Relaxed point defects in SrCu7O12 (Im-3)

Each is one defect in a periodic cell, named by the atoms that it adds and removes. Nearby atoms may have rearranged, and its site needn't be the most stable one. Unless it was free, the lattice is the bulk crystal's, which may come from another functional.

One O vacancy (Cu28O47Sr4), relaxed in r2SCAN:
79
Lattice="0 -7.2595 7.2595 7.2595 7.2595 0 -7.2595 0 7.2595" pbc="T T T"
O 3.65 4.919 1.334
Cu 1.893 1.817 1.782
Cu 5.467 5.475 1.825
O 0 -1.065 2.271
O 1.326 3.528 2.358
O 5.94 3.652 2.381
O -2.225 1.259 3.557
O 2.224 1.259 3.556
O 4.846 1.345 3.612
Cu 0 3.601 3.639
Sr 3.629 3.632 3.631
O 2.371 5.924 3.618
O 4.908 5.887 3.635
Cu 3.668 7.238 3.604
Cu 0 -3.652 3.659
Cu 0.001 -0.025 3.754
O 1.341 3.625 4.9
O 5.916 3.602 4.923
O 0 -1.324 5.034
O 0 1.262 4.997
Cu 5.424 1.802 5.441
Cu 1.819 5.447 5.435
Cu -1.822 -1.842 5.47
Cu 1.822 -1.842 5.47
Cu -1.809 1.819 5.46
Cu 1.809 1.819 5.46
O 3.608 2.367 5.913
O 3.624 4.904 5.913
O -4.955 0.003 5.973
O -2.282 -0.001 5.986
O 2.282 -0.001 5.986
O 4.955 0.003 5.973
Cu -3.622 0.012 7.247
Cu 3.622 0.012 7.247
Cu -3.566 3.649 7.25
Cu 3.566 3.649 7.25
O -1.26 -5.011 7.32
O 1.26 -5.011 7.32
Cu 0 -3.647 7.314
O -1.274 -2.315 7.283
O 1.274 -2.315 7.283
Sr 0 -0.02 7.286
O -1.253 2.299 7.275
O 1.253 2.299 7.275
Cu 0 3.649 7.273
O -1.269 4.983 7.267
O 1.269 4.983 7.267
O -4.978 0.049 8.507
O -2.285 0.012 8.522
O 2.285 0.012 8.522
O 4.979 0.049 8.507
O -3.65 -2.34 8.594
O -3.513 2.389 8.582
O 3.513 2.389 8.582
Cu -1.893 -5.442 9.041
Cu -5.467 -1.785 9.084
Cu -1.828 -1.827 9.074
Cu 1.828 -1.827 9.074
Cu -1.786 1.83 9.076
Cu 1.786 1.83 9.076
O -1.326 -3.731 9.617
O -5.939 -3.608 9.641
O 0 -1.316 9.571
O 0 1.253 9.561
O -4.846 -5.914 10.871
Sr -3.629 -3.628 10.89
O -4.908 -1.372 10.895
O -2.371 -1.336 10.877
Cu -3.668 -0.021 10.864
Cu 0 -0.021 10.893
O -5.916 -3.657 12.183
O -1.34 -3.634 12.16
O 0 -1.279 12.228
O 0 1.263 12.218
Cu -5.424 -5.457 12.7
Cu -1.819 -1.812 12.695
O -3.608 -4.892 13.173
O -3.624 -2.355 13.173
Sr 0 -0.016 14.445
